Relaxed structures from a DFT study of Ru(CH3C(O)CHC(CH2)O)(acac) adsorbed on Ru(10-11)

They can include metastable forms and reference structures, such as a clean host or a free molecule. Learned potentials proposed many of the starting structures, and made any amorphous part.

A slab (C10H13O4Ru97), relaxed in rev-vdW-DF2 with the first 48 atoms held:
124
Lattice="12.7002 0 0 -2.2867 12.4927 0 0 0 25" pbc="T T F"
Ru -0.196 1.928 6
Ru 6.154 1.928 6
Ru 1.54 4.01 6
Ru 7.89 4.01 6
Ru 3.275 6.092 6
Ru 9.625 6.092 6
Ru -1.339 8.174 6
Ru 5.011 8.174 6
Ru 0.396 10.256 6
Ru 6.746 10.256 6
Ru 2.132 12.338 6
Ru 8.482 12.338 6
Ru 2.401 1.528 6.343
Ru 8.751 1.528 6.343
Ru 4.136 3.61 6.343
Ru 10.486 3.61 6.343
Ru -0.478 5.692 6.343
Ru 5.872 5.692 6.343
Ru 1.257 7.774 6.343
Ru 7.607 7.774 6.343
Ru 2.993 9.856 6.343
Ru 9.343 9.856 6.343
Ru -1.622 11.938 6.343
Ru 4.728 11.938 6.343
Ru 4.419 1.61 8.058
Ru 10.769 1.61 8.058
Ru -0.196 3.692 8.058
Ru 6.154 3.692 8.058
Ru 1.54 5.774 8.058
Ru 7.89 5.774 8.058
Ru 3.275 7.856 8.058
Ru 9.625 7.856 8.058
Ru -1.339 9.939 8.058
Ru 5.011 9.939 8.058
Ru 0.396 12.021 8.058
Ru 6.746 12.021 8.058
Ru 0.665 1.21 8.401
Ru 7.015 1.21 8.401
Ru 2.401 3.292 8.401
Ru 8.751 3.292 8.401
Ru 4.136 5.374 8.401
Ru 10.486 5.374 8.401
Ru -0.478 7.456 8.401
Ru 5.872 7.456 8.401
Ru 1.257 9.539 8.401
Ru 7.607 9.539 8.401
Ru 2.993 11.621 8.401
Ru 9.343 11.621 8.401
Ru 2.684 1.3 10.144
Ru 4.401 3.395 10.144
Ru -0.201 5.464 10.144
Ru 6.145 5.467 10.144
Ru 7.887 7.551 10.149
Ru 3.261 9.601 10.12
Ru -1.36 11.721 10.145
Ru 9.016 1.292 10.159
Ru 10.758 3.388 10.152
Ru 1.537 7.546 10.189
Ru 9.614 9.628 10.152
Ru 5.026 11.724 10.154
Ru 1.229 11.299 10.443
Ru 5.282 0.915 10.477
Ru 11.603 0.906 10.483
Ru 0.669 2.985 10.477
Ru 6.992 2.968 10.493
Ru 2.386 5.085 10.485
Ru 8.742 5.067 10.478
Ru 10.497 7.147 10.486
Ru 4.129 7.161 10.479
Ru -0.477 9.22 10.487
Ru 5.853 9.244 10.498
Ru 7.593 11.313 10.493
Ru 3.261 11.351 11.983
Ru 0.99 0.959 12.139
Ru 2.701 3.046 12.129
Ru 9.061 3.055 12.137
Ru 4.453 5.113 12.143
Ru 10.773 5.109 12.138
Ru 6.201 7.197 12.123
Ru 1.55 9.322 12.138
Ru 9.647 11.37 12.149
Ru 7.328 0.927 12.246
Ru -0.225 7.214 12.199
Ru 7.909 9.287 12.153
Ru 9.945 0.593 12.435
Ru 11.632 2.667 12.418
Ru 0.643 4.702 12.411
Ru 7.019 4.754 12.418
Ru 8.736 6.824 12.428
Ru 10.466 8.911 12.447
Ru -0.515 11.016 12.406
Ru 5.274 2.697 12.454
Ru 4.21 8.878 12.483
Ru 5.882 10.941 12.493
Ru 3.562 0.545 12.571
Ru 2.438 6.728 12.602
C 7.338 0.249 14.35
C 6.233 1.2 14.274
C -0.547 7.833 14.282
O 1.149 9.513 14.288
Ru 3.035 10.403 14.272
C 4.783 0.947 14.423
C 0.85 8.203 14.373
O 4.887 11.357 14.395
O 2.011 12.156 14.402
O 3.934 8.584 14.537
H -1.233 8.678 14.519
C 3.286 7.36 14.628
H 6.514 2.163 14.722
C 1.862 7.204 14.66
H -0.831 6.916 14.808
H 9.449 0.116 14.865
H 5.144 6.307 14.913
H 8.718 1.734 15.136
H 1.487 6.294 15.137
C 8.534 0.653 15.19
H 4.3 2.861 15.319
H 2.983 1.658 15.383
H 3.689 5.368 15.356
C 4.144 6.368 15.369
C 4.07 1.795 15.459
H 8.357 0.364 16.242
H 4.263 6.703 16.415
H 4.399 1.489 16.47

A slab (C10H13O4Ru97), relaxed in rev-vdW-DF2 with the first 48 atoms held:
124
Lattice="12.7002 0 0 -2.2867 12.4927 0 0 0 25" pbc="T T F"
Ru -0.196 1.928 6
Ru 6.154 1.928 6
Ru 1.54 4.01 6
Ru 7.89 4.01 6
Ru 3.275 6.092 6
Ru 9.625 6.092 6
Ru -1.339 8.174 6
Ru 5.011 8.174 6
Ru 0.396 10.256 6
Ru 6.746 10.256 6
Ru 2.132 12.338 6
Ru 8.482 12.338 6
Ru 2.401 1.528 6.343
Ru 8.751 1.528 6.343
Ru 4.136 3.61 6.343
Ru 10.486 3.61 6.343
Ru -0.478 5.692 6.343
Ru 5.872 5.692 6.343
Ru 1.257 7.774 6.343
Ru 7.607 7.774 6.343
Ru 2.993 9.856 6.343
Ru 9.343 9.856 6.343
Ru -1.622 11.938 6.343
Ru 4.728 11.938 6.343
Ru 4.419 1.61 8.058
Ru 10.769 1.61 8.058
Ru -0.196 3.692 8.058
Ru 6.154 3.692 8.058
Ru 1.54 5.774 8.058
Ru 7.89 5.774 8.058
Ru 3.275 7.856 8.058
Ru 9.625 7.856 8.058
Ru -1.339 9.939 8.058
Ru 5.011 9.939 8.058
Ru 0.396 12.021 8.058
Ru 6.746 12.021 8.058
Ru 0.665 1.21 8.401
Ru 7.015 1.21 8.401
Ru 2.401 3.292 8.401
Ru 8.751 3.292 8.401
Ru 4.136 5.374 8.401
Ru 10.486 5.374 8.401
Ru -0.478 7.456 8.401
Ru 5.872 7.456 8.401
Ru 1.257 9.539 8.401
Ru 7.607 9.539 8.401
Ru 2.993 11.621 8.401
Ru 9.343 11.621 8.401
Ru 2.669 1.302 10.135
Ru 9.028 1.3 10.144
Ru 4.417 3.386 10.147
Ru 10.751 3.381 10.138
Ru 6.142 5.458 10.144
Ru 7.876 7.551 10.135
Ru 5.002 11.718 10.136
Ru -0.202 5.467 10.155
Ru 1.526 7.552 10.182
Ru 3.267 9.624 10.156
Ru 9.623 9.627 10.178
Ru -1.341 11.708 10.162
Ru 5.276 0.901 10.47
Ru 11.631 0.874 10.49
Ru 0.655 2.993 10.472
Ru 7.008 2.981 10.471
Ru 2.382 5.078 10.479
Ru 8.743 5.065 10.472
Ru 10.493 7.146 10.49
Ru 4.108 7.16 10.481
Ru -0.473 9.21 10.527
Ru 5.852 9.23 10.476
Ru 1.254 11.294 10.484
Ru 7.626 11.308 10.497
Ru 0.983 1.018 12.123
Ru 7.311 0.975 12.138
Ru 2.719 3.039 12.123
Ru 9.04 3.047 12.141
Ru 4.448 5.114 12.138
Ru 10.761 5.108 12.127
Ru 6.161 7.191 12.125
Ru 7.852 9.274 12.127
Ru 3.307 11.406 12.119
Ru -0.222 7.177 12.223
Ru 1.593 9.339 12.202
Ru 9.653 11.373 12.27
Ru 3.563 0.618 12.39
Ru 9.864 0.604 12.414
Ru 5.272 2.665 12.424
Ru 11.589 2.662 12.403
Ru 0.65 4.665 12.423
Ru 6.997 4.74 12.422
Ru 8.692 6.773 12.389
Ru 5.868 11.033 12.402
Ru 2.413 6.739 12.536
Ru 10.377 8.782 12.55
Ru 4.235 8.911 12.502
Ru -0.376 11.062 12.472
Ru -0.261 9.113 14.242
O 1.744 9.534 14.338
O 0.075 7.126 14.353
H 0.476 4.469 14.54
C 1.304 6.516 14.503
C 2.758 8.649 14.525
C 9.471 9.408 14.509
C 9.56 10.872 14.469
O -0.707 11.104 14.531
C -1.954 11.641 14.572
C 2.528 7.231 14.678
O 10.561 8.619 14.723
C 4.064 9.21 14.669
H 1.099 1.16 14.8
H 7.319 9.329 14.826
H 8.652 11.382 14.808
H 8.155 7.758 15.007
H 4.097 10.262 14.963
H 12.036 0.995 15.09
C 1.156 5.151 15.124
H 3.354 6.678 15.133
H 4.816 8.57 15.141
C 0.312 0.508 15.214
C 8.24 8.841 15.181
H 2.126 4.656 15.254
H 0.643 5.247 16.098
H 0.521 0.379 16.293
H 8.335 9.016 16.27

A slab (C10H13O4Ru97), relaxed in rev-vdW-DF2 with the first 48 atoms held:
124
Lattice="12.7002 0 0 -2.2867 12.4927 0 0 0 25" pbc="T T F"
Ru -0.196 1.928 6
Ru 6.154 1.928 6
Ru 1.54 4.01 6
Ru 7.89 4.01 6
Ru 3.275 6.092 6
Ru 9.625 6.092 6
Ru -1.339 8.174 6
Ru 5.011 8.174 6
Ru 0.396 10.256 6
Ru 6.746 10.256 6
Ru 2.132 12.338 6
Ru 8.482 12.338 6
Ru 2.401 1.528 6.343
Ru 8.751 1.528 6.343
Ru 4.136 3.61 6.343
Ru 10.486 3.61 6.343
Ru -0.478 5.692 6.343
Ru 5.872 5.692 6.343
Ru 1.257 7.774 6.343
Ru 7.607 7.774 6.343
Ru 2.993 9.856 6.343
Ru 9.343 9.856 6.343
Ru -1.622 11.938 6.343
Ru 4.728 11.938 6.343
Ru 4.419 1.61 8.058
Ru 10.769 1.61 8.058
Ru -0.196 3.692 8.058
Ru 6.154 3.692 8.058
Ru 1.54 5.774 8.058
Ru 7.89 5.774 8.058
Ru 3.275 7.856 8.058
Ru 9.625 7.856 8.058
Ru -1.339 9.939 8.058
Ru 5.011 9.939 8.058
Ru 0.396 12.021 8.058
Ru 6.746 12.021 8.058
Ru 0.665 1.21 8.401
Ru 7.015 1.21 8.401
Ru 2.401 3.292 8.401
Ru 8.751 3.292 8.401
Ru 4.136 5.374 8.401
Ru 10.486 5.374 8.401
Ru -0.478 7.456 8.401
Ru 5.872 7.456 8.401
Ru 1.257 9.539 8.401
Ru 7.607 9.539 8.401
Ru 2.993 11.621 8.401
Ru 9.343 11.621 8.401
Ru 2.675 1.303 10.146
Ru 9.025 1.299 10.146
Ru 10.758 3.371 10.146
Ru -0.213 5.466 10.132
Ru 9.617 9.64 10.139
Ru -1.353 11.716 10.141
Ru 4.42 3.38 10.168
Ru 6.149 5.464 10.168
Ru 1.526 7.547 10.158
Ru 7.884 7.541 10.153
Ru 3.258 9.633 10.171
Ru 4.993 11.718 10.151
Ru 5.271 0.873 10.496
Ru 11.619 0.896 10.469
Ru 0.655 2.982 10.464
Ru 6.992 2.98 10.471
Ru 2.399 5.068 10.469
Ru 8.737 5.064 10.467
Ru 4.153 7.142 10.512
Ru 10.466 7.148 10.468
Ru -0.464 9.229 10.491
Ru 5.861 9.21 10.488
Ru 1.273 11.276 10.518
Ru 7.588 11.305 10.475
Ru 0.945 0.971 12.138
Ru 7.32 0.995 12.142
Ru 2.686 3.028 12.127
Ru 9.058 3.031 12.138
Ru 10.783 5.107 12.123
Ru -0.246 7.18 12.121
Ru 7.93 9.309 12.13
Ru 9.632 11.384 12.143
Ru 4.377 5.118 12.165
Ru 6.221 7.233 12.215
Ru 1.523 9.28 12.245
Ru 3.296 11.421 12.221
Ru 3.496 0.601 12.416
Ru 9.885 0.589 12.422
Ru 11.617 2.658 12.422
Ru 0.62 4.706 12.384
Ru 8.829 6.85 12.418
Ru 10.478 8.949 12.409
Ru -0.517 11.028 12.406
Ru 5.922 11.027 12.398
Ru 5.3 2.695 12.534
Ru 7.111 4.754 12.506
Ru 2.311 6.706 12.462
Ru 4.246 8.923 12.454
O 4.114 4.873 14.214
Ru 4.194 6.942 14.23
O 6.206 6.867 14.342
C 3.135 9.844 14.429
C 3.406 11.263 14.409
C 5.087 3.887 14.453
C 6.97 5.708 14.485
C 1.766 9.365 14.478
C 6.46 4.371 14.603
H 8.822 6.872 14.626
O 2.172 6.962 14.575
O 4.199 9.016 14.557
C 1.355 8.019 14.661
H 1.035 10.117 14.794
H 4.39 11.539 14.806
H 2.596 11.897 14.792
H -0.385 6.766 14.924
H 7.137 3.665 15.094
H 3.608 2.51 15.228
H 8.935 5.184 15.246
C 8.273 6.054 15.164
H -0.688 8.522 15.15
C 0.035 7.71 15.305
C 4.606 2.887 15.489
H 5.301 2.038 15.566
H 8.07 6.474 16.166
H 0.209 7.586 16.39
H 4.552 3.379 16.479

A slab (C10H13O4Ru97), relaxed in rev-vdW-DF2 with the first 48 atoms held:
124
Lattice="12.7002 0 0 -2.2867 12.4927 0 0 0 25" pbc="T T F"
Ru -0.196 1.928 6
Ru 6.154 1.928 6
Ru 1.54 4.01 6
Ru 7.89 4.01 6
Ru 3.275 6.092 6
Ru 9.625 6.092 6
Ru -1.339 8.174 6
Ru 5.011 8.174 6
Ru 0.396 10.256 6
Ru 6.746 10.256 6
Ru 2.132 12.338 6
Ru 8.482 12.338 6
Ru 2.401 1.528 6.343
Ru 8.751 1.528 6.343
Ru 4.136 3.61 6.343
Ru 10.486 3.61 6.343
Ru -0.478 5.692 6.343
Ru 5.872 5.692 6.343
Ru 1.257 7.774 6.343
Ru 7.607 7.774 6.343
Ru 2.993 9.856 6.343
Ru 9.343 9.856 6.343
Ru -1.622 11.938 6.343
Ru 4.728 11.938 6.343
Ru 4.419 1.61 8.058
Ru 10.769 1.61 8.058
Ru -0.196 3.692 8.058
Ru 6.154 3.692 8.058
Ru 1.54 5.774 8.058
Ru 7.89 5.774 8.058
Ru 3.275 7.856 8.058
Ru 9.625 7.856 8.058
Ru -1.339 9.939 8.058
Ru 5.011 9.939 8.058
Ru 0.396 12.021 8.058
Ru 6.746 12.021 8.058
Ru 0.665 1.21 8.401
Ru 7.015 1.21 8.401
Ru 2.401 3.292 8.401
Ru 8.751 3.292 8.401
Ru 4.136 5.374 8.401
Ru 10.486 5.374 8.401
Ru -0.478 7.456 8.401
Ru 5.872 7.456 8.401
Ru 1.257 9.539 8.401
Ru 7.607 9.539 8.401
Ru 2.993 11.621 8.401
Ru 9.343 11.621 8.401
Ru 2.685 1.311 10.106
Ru -0.224 5.467 10.122
Ru 3.266 9.626 10.142
Ru 9.62 9.624 10.143
Ru -1.357 11.699 10.109
Ru 9.029 1.311 10.156
Ru 4.399 3.38 10.151
Ru 10.777 3.376 10.15
Ru 6.155 5.465 10.152
Ru 7.887 7.534 10.153
Ru 1.528 7.557 10.16
Ru 4.991 11.703 10.159
Ru 5.284 0.889 10.473
Ru 11.641 0.896 10.487
Ru 0.661 2.982 10.504
Ru 7.005 2.977 10.481
Ru 2.371 5.068 10.499
Ru 8.755 5.052 10.476
Ru 10.492 7.137 10.482
Ru 4.123 7.153 10.478
Ru -0.471 9.232 10.489
Ru 5.855 9.226 10.477
Ru 1.256 11.305 10.515
Ru 7.579 11.31 10.47
Ru 1.016 0.902 12.08
Ru 7.335 0.964 12.141
Ru 9.067 3.038 12.139
Ru 4.451 5.132 12.136
Ru 10.815 5.099 12.131
Ru -0.167 7.165 12.142
Ru 6.188 7.193 12.145
Ru 7.908 9.274 12.134
Ru 9.624 11.338 12.121
Ru 2.73 3.061 12.161
Ru 3.287 11.399 12.246
Ru 1.517 9.314 12.264
Ru 9.88 0.552 12.417
Ru 5.298 2.69 12.408
Ru 7.023 4.74 12.429
Ru 2.426 6.833 12.421
Ru 8.759 6.809 12.43
Ru 4.166 8.872 12.422
Ru 10.455 8.882 12.409
Ru 5.896 10.976 12.424
Ru 3.581 0.625 12.46
Ru 11.665 2.586 12.52
Ru 0.713 4.737 12.537
Ru -0.551 10.945 12.523
C 2.384 10.395 14.34
Ru 2.027 0.225 14.443
O 4.098 0.315 14.417
C 1.057 9.815 14.393
C 2.779 11.793 14.363
O -0.075 10.634 14.483
O 1.929 2.261 14.617
C 12.204 2.422 14.741
C 0.839 2.995 14.666
C 1 4.428 14.678
H 3.159 9.728 14.738
H 7.86 12.38 14.828
O 0.097 0.098 15.021
H 6.635 0.658 14.965
H 1.997 4.762 14.979
H -0.061 8.06 14.971
C 11.939 1.057 15.056
H 11.428 3.124 15.063
H 0.177 4.986 15.139
H 1.707 7.894 15.164
H 4.754 11.424 15.178
C 0.86 8.589 15.261
C 3.946 12.167 15.253
C 10.568 0.651 15.518
H 9.878 1.5 15.583
H 0.766 8.899 16.318
H 3.605 12.224 16.304
H 10.651 0.152 16.498
